Relaxed surfaces of NbV7F16 (Immm)

Miller indices refer to the conventional cell with roughly a = 6.8 Å, b = 6.8 Å, c = 13.0 Å. A slab's termination, or an adsorbate's site, needn't be the most stable one. Unless it was free, the lattice is the bulk crystal's, which may come from another functional.

A (100) slab (64 F, 4 Nb and 28 V atoms), relaxed in r2SCAN:
96
Lattice="6.8436 0 0 0 13.013 0 0 0 27.7183" pbc="T T F"
F 0 0 7.453
F 0 3.258 7.462
F 0 6.506 7.503
F 0 9.755 7.462
V 0 1.63 8.659
F 2.115 1.592 8.697
F 4.729 1.592 8.697
F 2.103 4.749 8.689
F 4.74 4.749 8.689
V 0 4.859 8.697
Nb 3.422 6.506 8.668
V 0 8.154 8.697
F 2.103 8.264 8.689
F 4.74 8.264 8.689
V 0 11.383 8.659
F 2.115 11.421 8.697
F 4.729 11.421 8.697
V 3.422 0 8.841
V 3.422 3.179 8.809
V 3.422 9.834 8.809
F 0 0 9.985
F 0 3.242 10.073
F 0 6.506 10.073
F 0 9.771 10.073
F 3.422 3.226 10.829
F 3.422 6.506 10.816
F 3.422 9.787 10.829
F 3.422 0 10.871
Nb 0 0 12.149
V 0 3.305 12.129
F 1.352 4.899 12.138
V 3.422 4.86 12.138
F 5.492 4.899 12.138
V 0 6.506 12.121
F 1.352 8.114 12.138
F 5.492 8.114 12.138
V 3.422 8.153 12.138
V 0 9.708 12.129
V 3.422 1.643 12.2
F 1.37 1.741 12.167
F 5.474 1.741 12.167
F 1.37 11.272 12.167
F 5.474 11.272 12.167
V 3.422 11.37 12.2
F 3.422 6.506 13.372
F 3.422 0 13.506
F 3.422 3.265 13.498
F 3.422 9.748 13.498
F 0 3.242 14.221
F 0 6.506 14.213
F 0 9.771 14.221
F 0 0 14.346
V 0 4.864 15.519
V 0 8.149 15.519
V 3.422 0 15.598
V 0 1.646 15.581
F 2.07 1.608 15.582
F 4.774 1.608 15.582
V 3.422 3.202 15.59
F 2.052 4.766 15.554
F 4.792 4.766 15.554
Nb 3.422 6.506 15.569
F 2.052 8.247 15.554
F 4.792 8.247 15.554
V 3.422 9.811 15.59
V 0 11.367 15.581
F 2.07 11.405 15.582
F 4.774 11.405 15.582
F 0 6.506 16.848
F 0 0 16.901
F 0 3.28 16.89
F 0 9.733 16.89
F 3.422 0 17.645
F 3.422 3.264 17.645
F 3.422 9.749 17.645
F 3.422 6.506 17.732
V 0 3.327 18.909
V 0 6.506 18.877
V 0 9.686 18.909
Nb 0 0 19.05
V 3.422 1.648 19.021
F 1.319 1.757 19.029
F 5.525 1.757 19.029
F 1.307 4.914 19.02
F 5.537 4.914 19.02
F 1.307 8.098 19.02
F 5.537 8.098 19.02
F 1.319 11.256 19.029
F 5.525 11.256 19.029
V 3.422 11.365 19.021
V 3.422 4.877 19.059
V 3.422 8.136 19.059
F 3.422 0 20.215
F 3.422 3.249 20.256
F 3.422 6.506 20.265
F 3.422 9.764 20.256

A (100) slab with H added as an adsorbate (64 F, 1 H, 4 Nb and 28 V atoms, net moment 0.8 μB), relaxed in r2SCAN with the first 48 atoms held:
97
Lattice="6.8436 0 0 0 13.013 0 0 0 27.7183" pbc="T T F"
F 0 0 6.203
F 0 3.258 6.212
F 0 9.755 6.212
F 0 6.506 6.253
V 0 1.63 7.409
F 2.115 1.592 7.447
F 4.729 1.592 7.447
F 2.103 4.749 7.439
F 4.74 4.749 7.439
V 0 4.859 7.447
Nb 3.422 6.506 7.418
V 0 8.154 7.447
F 2.103 8.264 7.439
F 4.74 8.264 7.439
V 0 11.383 7.409
F 2.115 11.421 7.447
F 4.729 11.421 7.447
V 3.422 0 7.591
V 3.422 3.179 7.559
V 3.422 9.834 7.559
F 0 0 8.735
F 0 3.242 8.823
F 0 6.506 8.823
F 0 9.771 8.823
F 3.422 0 9.621
F 3.422 3.226 9.579
F 3.422 6.506 9.566
F 3.422 9.787 9.579
Nb 0 0 10.899
V 3.422 1.643 10.95
F 1.37 1.741 10.917
F 5.474 1.741 10.917
V 0 3.305 10.879
F 1.352 4.899 10.888
V 3.422 4.86 10.888
F 5.492 4.899 10.888
V 0 6.506 10.871
F 1.352 8.114 10.888
F 5.492 8.114 10.888
V 3.422 8.153 10.888
V 0 9.708 10.879
F 1.37 11.272 10.917
F 5.474 11.272 10.917
V 3.422 11.37 10.95
F 3.422 6.506 12.122
F 3.422 3.265 12.248
F 3.422 9.748 12.248
F 3.422 0 12.256
F 0 3.245 12.974
F 6.842 6.507 12.967
F 6.839 9.769 12.972
F 6.843 0.003 13.087
V 3.421 0.003 14.341
V 0.003 1.64 14.339
F 2.074 1.613 14.324
F 4.774 1.609 14.329
V 3.425 3.204 14.338
F 2.053 4.767 14.306
F 4.791 4.772 14.304
V 0 4.863 14.278
Nb 3.42 6.509 14.318
F 2.049 8.246 14.302
F 4.787 8.249 14.311
V 6.84 8.153 14.277
V 3.416 9.814 14.337
F 2.068 11.409 14.32
F 4.768 11.406 14.325
V 6.84 11.375 14.334
F 6.841 6.508 15.608
F 0.007 13.011 15.64
F 6.839 3.28 15.655
F 6.84 9.735 15.651
F 3.422 0.01 16.383
F 3.434 3.268 16.394
F 3.399 9.759 16.392
F 3.421 6.516 16.479
V 6.839 6.518 17.639
F 1.326 1.743 17.737
F 5.551 1.686 17.735
V 0.011 3.314 17.678
V 6.826 9.723 17.675
F 5.499 11.283 17.728
F 1.283 11.352 17.674
V 3.421 1.645 17.761
F 1.305 4.915 17.771
V 3.426 4.884 17.805
F 5.543 4.909 17.77
F 1.292 8.123 17.766
V 3.408 8.148 17.806
F 5.532 8.12 17.782
V 3.408 11.386 17.755
Nb 6.831 0.006 17.922
F 3.437 0.008 18.922
F 3.453 3.249 18.98
F 3.416 6.515 19
F 3.368 9.785 18.976
H 0.07 12.92 19.702

A (100) slab with H added as an adsorbate (64 F, 1 H, 4 Nb and 28 V atoms, net moment 0.2 μB), relaxed in r2SCAN with the first 48 atoms held:
97
Lattice="6.8436 0 0 0 13.013 0 0 0 27.7183" pbc="T T F"
F 0 0 6.203
F 0 3.258 6.212
F 0 9.755 6.212
F 0 6.506 6.253
V 0 1.63 7.409
F 2.115 1.592 7.447
F 4.729 1.592 7.447
F 2.103 4.749 7.439
F 4.74 4.749 7.439
V 0 4.859 7.447
Nb 3.422 6.506 7.418
V 0 8.154 7.447
F 2.103 8.264 7.439
F 4.74 8.264 7.439
V 0 11.383 7.409
F 2.115 11.421 7.447
F 4.729 11.421 7.447
V 3.422 0 7.591
V 3.422 3.179 7.559
V 3.422 9.834 7.559
F 0 0 8.735
F 0 3.242 8.823
F 0 6.506 8.823
F 0 9.771 8.823
F 3.422 0 9.621
F 3.422 3.226 9.579
F 3.422 6.506 9.566
F 3.422 9.787 9.579
Nb 0 0 10.899
V 3.422 1.643 10.95
F 1.37 1.741 10.917
F 5.474 1.741 10.917
V 0 3.305 10.879
F 1.352 4.899 10.888
V 3.422 4.86 10.888
F 5.492 4.899 10.888
V 0 6.506 10.871
F 1.352 8.114 10.888
F 5.492 8.114 10.888
V 3.422 8.153 10.888
V 0 9.708 10.879
F 1.37 11.272 10.917
F 5.474 11.272 10.917
V 3.422 11.37 10.95
F 3.422 6.506 12.122
F 3.422 3.265 12.248
F 3.422 9.748 12.248
F 3.422 0 12.256
F 6.842 3.239 12.972
F 6.842 6.536 12.964
F 6.842 9.754 12.971
F 6.842 0.012 13.092
F 2.075 1.607 14.299
F 4.765 1.607 14.3
V 3.42 3.206 14.319
F 2.059 4.784 14.266
F 4.782 4.784 14.266
V 6.842 4.877 14.267
Nb 3.42 6.511 14.318
F 2.052 8.245 14.333
F 4.788 8.245 14.335
V 6.842 8.158 14.305
V 3.42 9.812 14.347
F 2.071 11.396 14.308
F 4.769 11.396 14.31
V 6.842 11.365 14.329
V 3.42 13.007 14.324
V 6.842 1.651 14.368
F 6.843 3.348 15.634
F 6.842 6.505 15.623
F 6.842 9.751 15.676
F 6.842 12.954 15.66
F 3.418 3.295 16.359
F 3.418 9.761 16.412
F 3.418 12.965 16.357
F 3.417 6.485 16.478
F 1.433 1.69 17.22
F 5.405 1.691 17.217
V 3.42 1.625 17.639
V 6.841 3.079 17.72
V 6.841 6.423 17.662
V 6.841 9.752 17.705
F 1.295 4.802 17.809
V 3.419 4.841 17.811
F 5.544 4.801 17.807
F 1.284 8.097 17.765
V 3.419 8.123 17.808
F 5.553 8.097 17.763
F 1.293 11.389 17.841
V 3.419 11.385 17.781
F 5.545 11.389 17.838
Nb 6.84 0.216 17.877
F 3.419 0.059 18.872
F 3.42 3.156 18.906
F 3.42 6.482 18.986
F 3.42 9.765 18.984
H 6.839 1.662 19.164

A (100) slab (64 F, 4 Nb and 28 V atoms), relaxed in r2SCAN with the first 48 atoms held:
96
Lattice="6.8436 0 0 0 13.013 0 0 0 27.7183" pbc="T T F"
F 0 0 6.203
F 0 3.258 6.212
F 0 9.755 6.212
F 0 6.506 6.253
V 0 1.63 7.409
F 2.115 1.592 7.447
F 4.729 1.592 7.447
F 2.103 4.749 7.439
F 4.74 4.749 7.439
V 0 4.859 7.447
Nb 3.422 6.506 7.418
V 0 8.154 7.447
F 2.103 8.264 7.439
F 4.74 8.264 7.439
V 0 11.383 7.409
F 2.115 11.421 7.447
F 4.729 11.421 7.447
V 3.422 0 7.591
V 3.422 3.179 7.559
V 3.422 9.834 7.559
F 0 0 8.735
F 0 3.242 8.823
F 0 6.506 8.823
F 0 9.771 8.823
F 3.422 0 9.621
F 3.422 3.226 9.579
F 3.422 6.506 9.566
F 3.422 9.787 9.579
Nb 0 0 10.899
V 3.422 1.643 10.95
F 1.37 1.741 10.917
F 5.474 1.741 10.917
V 0 3.305 10.879
F 1.352 4.899 10.888
V 3.422 4.86 10.888
F 5.492 4.899 10.888
V 0 6.506 10.871
F 1.352 8.114 10.888
F 5.492 8.114 10.888
V 3.422 8.153 10.888
V 0 9.708 10.879
F 1.37 11.272 10.917
F 5.474 11.272 10.917
V 3.422 11.37 10.95
F 3.422 6.506 12.122
F 3.422 3.265 12.248
F 3.422 9.748 12.248
F 3.422 0 12.256
F 0.002 3.243 12.972
F 0.015 6.508 12.963
F 0.001 9.77 12.969
F 0.034 0.006 13.095
V 3.434 0.004 14.347
V 0.021 1.65 14.334
F 2.089 1.618 14.328
F 4.793 1.605 14.332
V 3.439 3.205 14.339
F 2.054 4.758 14.31
F 4.794 4.78 14.287
V 0 4.866 14.27
Nb 3.417 6.51 14.32
F 4.792 8.241 14.296
V 6.842 8.151 14.27
F 2.053 8.26 14.314
V 3.436 9.815 14.339
V 0.021 11.367 14.325
F 2.089 11.404 14.32
F 4.791 11.414 14.329
F 6.792 3.285 15.643
F 6.798 6.51 15.597
F 6.793 9.736 15.637
F 0.109 13.008 15.641
F 3.44 0.011 16.396
F 3.464 3.267 16.397
F 3.448 9.763 16.395
F 3.519 6.518 16.483
F 1.243 1.727 17.607
F 1.262 4.925 17.65
V 6.79 6.519 17.626
F 1.23 11.315 17.601
V 6.799 3.33 17.664
F 1.256 8.116 17.657
V 6.788 9.711 17.658
Nb 6.704 0.02 17.77
V 3.346 1.656 17.775
V 3.372 4.886 17.802
V 3.366 8.148 17.803
V 3.335 11.379 17.767
F 5.5 4.918 17.879
F 5.495 8.117 17.875
F 5.443 11.248 17.947
F 5.455 1.797 17.994
F 3.296 0.01 18.963
F 3.207 3.261 18.994
F 3.274 6.517 19.004
F 3.205 9.775 18.991

A (100) slab (64 F, 4 Nb and 28 V atoms), relaxed in HSE06+D4 with the first 48 atoms held:
96
Lattice="6.8436 0 0 0 13.013 0 0 0 27.7183" pbc="T T F"
F 0 0 6.203
F 0 3.258 6.212
F 0 9.755 6.212
F 0 6.506 6.253
V 0 1.63 7.409
F 2.115 1.592 7.447
F 4.729 1.592 7.447
F 2.103 4.749 7.439
F 4.74 4.749 7.439
V 0 4.859 7.447
Nb 3.422 6.506 7.418
V 0 8.154 7.447
F 2.103 8.264 7.439
F 4.74 8.264 7.439
V 0 11.383 7.409
F 2.115 11.421 7.447
F 4.729 11.421 7.447
V 3.422 0 7.591
V 3.422 3.179 7.559
V 3.422 9.834 7.559
F 0 0 8.735
F 0 3.242 8.823
F 0 6.506 8.823
F 0 9.771 8.823
F 3.422 0 9.621
F 3.422 3.226 9.579
F 3.422 6.506 9.566
F 3.422 9.787 9.579
Nb 0 0 10.899
V 3.422 1.643 10.95
F 1.37 1.741 10.917
F 5.474 1.741 10.917
V 0 3.305 10.879
F 1.352 4.899 10.888
V 3.422 4.86 10.888
F 5.492 4.899 10.888
V 0 6.506 10.871
F 1.352 8.114 10.888
F 5.492 8.114 10.888
V 3.422 8.153 10.888
V 0 9.708 10.879
F 1.37 11.272 10.917
F 5.474 11.272 10.917
V 3.422 11.37 10.95
F 3.422 6.506 12.122
F 3.422 3.265 12.248
F 3.422 9.748 12.248
F 3.422 0 12.256
F 0 3.243 12.972
F 0 6.506 12.963
F 0 9.77 12.972
F 0 0 13.087
V 3.422 0 14.35
V 0 1.645 14.325
F 2.073 1.609 14.33
F 4.771 1.609 14.33
V 3.422 3.207 14.341
F 2.053 4.774 14.302
F 4.79 4.774 14.302
V 0 4.865 14.267
Nb 3.422 6.506 14.316
V 0 8.148 14.267
F 2.053 8.239 14.302
F 4.79 8.239 14.302
V 3.422 9.806 14.341
V 0 11.368 14.325
F 2.073 11.404 14.33
F 4.771 11.404 14.33
F 0 3.277 15.634
F 0 6.506 15.597
F 0 9.736 15.634
F 0 0 15.65
F 3.422 0 16.398
F 3.422 3.265 16.397
F 3.422 9.748 16.397
F 3.422 6.506 16.477
V 0 6.506 17.626
V 0 3.323 17.654
V 0 9.69 17.654
Nb 0 0 17.793
V 3.422 1.648 17.781
F 1.312 1.751 17.784
F 5.532 1.751 17.784
F 1.298 4.913 17.772
V 3.422 4.878 17.815
F 5.546 4.913 17.772
F 1.298 8.1 17.772
V 3.422 8.135 17.815
F 5.546 8.1 17.772
F 1.312 11.262 17.784
F 5.532 11.262 17.784
V 3.422 11.365 17.781
F 3.422 0 18.971
F 3.422 3.252 19.011
F 3.422 6.506 19.02
F 3.422 9.761 19.011

A (100) slab with H added as an adsorbate (64 F, 1 H, 4 Nb and 28 V atoms, net moment 1 μB), relaxed in HSE06+D4 with the first 48 atoms held:
97
Lattice="6.8436 0 0 0 13.013 0 0 0 27.7183" pbc="T T F"
F 0 0 6.203
F 0 3.258 6.212
F 0 9.755 6.212
F 0 6.506 6.253
V 0 1.63 7.409
F 2.115 1.592 7.447
F 4.729 1.592 7.447
F 2.103 4.749 7.439
F 4.74 4.749 7.439
V 0 4.859 7.447
Nb 3.422 6.506 7.418
V 0 8.154 7.447
F 2.103 8.264 7.439
F 4.74 8.264 7.439
V 0 11.383 7.409
F 2.115 11.421 7.447
F 4.729 11.421 7.447
V 3.422 0 7.591
V 3.422 3.179 7.559
V 3.422 9.834 7.559
F 0 0 8.735
F 0 3.242 8.823
F 0 6.506 8.823
F 0 9.771 8.823
F 3.422 0 9.621
F 3.422 3.226 9.579
F 3.422 6.506 9.566
F 3.422 9.787 9.579
Nb 0 0 10.899
V 3.422 1.643 10.95
F 1.37 1.741 10.917
F 5.474 1.741 10.917
V 0 3.305 10.879
F 1.352 4.899 10.888
V 3.422 4.86 10.888
F 5.492 4.899 10.888
V 0 6.506 10.871
F 1.352 8.114 10.888
F 5.492 8.114 10.888
V 3.422 8.153 10.888
V 0 9.708 10.879
F 1.37 11.272 10.917
F 5.474 11.272 10.917
V 3.422 11.37 10.95
F 3.422 6.506 12.122
F 3.422 3.265 12.248
F 3.422 9.748 12.248
F 3.422 0 12.256
F 6.836 3.244 12.969
F 6.835 6.516 12.967
F 6.836 9.771 12.982
F 6.831 13.006 13.089
F 2.072 1.599 14.307
F 4.767 1.599 14.327
V 6.842 1.645 14.325
V 3.418 3.198 14.332
F 2.053 4.771 14.279
F 4.788 4.769 14.31
V 6.843 4.867 14.266
Nb 3.419 6.499 14.317
V 6.841 8.15 14.283
F 2.049 8.234 14.301
F 4.789 8.235 14.329
V 3.417 9.798 14.344
F 2.067 11.393 14.321
F 4.77 11.392 14.343
V 6.84 11.373 14.337
V 3.419 13.001 14.339
F 0.018 3.285 15.629
F 0.006 6.5 15.608
F 0.009 0.018 15.67
F 0.008 9.743 15.665
F 3.397 3.233 16.379
F 3.401 9.725 16.405
F 3.407 12.947 16.381
F 3.391 6.467 16.477
F 5.547 1.628 17.54
F 1.305 1.647 17.607
V 6.84 6.439 17.64
V 3.424 1.589 17.729
V 6.841 3.236 17.653
V 6.834 9.638 17.685
F 1.286 4.84 17.813
V 3.42 4.827 17.812
F 5.548 4.842 17.76
F 1.285 8.055 17.791
V 3.415 8.09 17.816
F 5.544 8.052 17.76
F 1.261 11.281 17.839
V 3.417 11.335 17.793
F 5.562 11.266 17.84
Nb 6.841 12.978 17.882
F 3.425 12.981 18.934
F 3.474 3.18 18.965
F 3.437 6.461 19.011
F 3.424 9.724 19.003
H 6.796 0.604 19.534
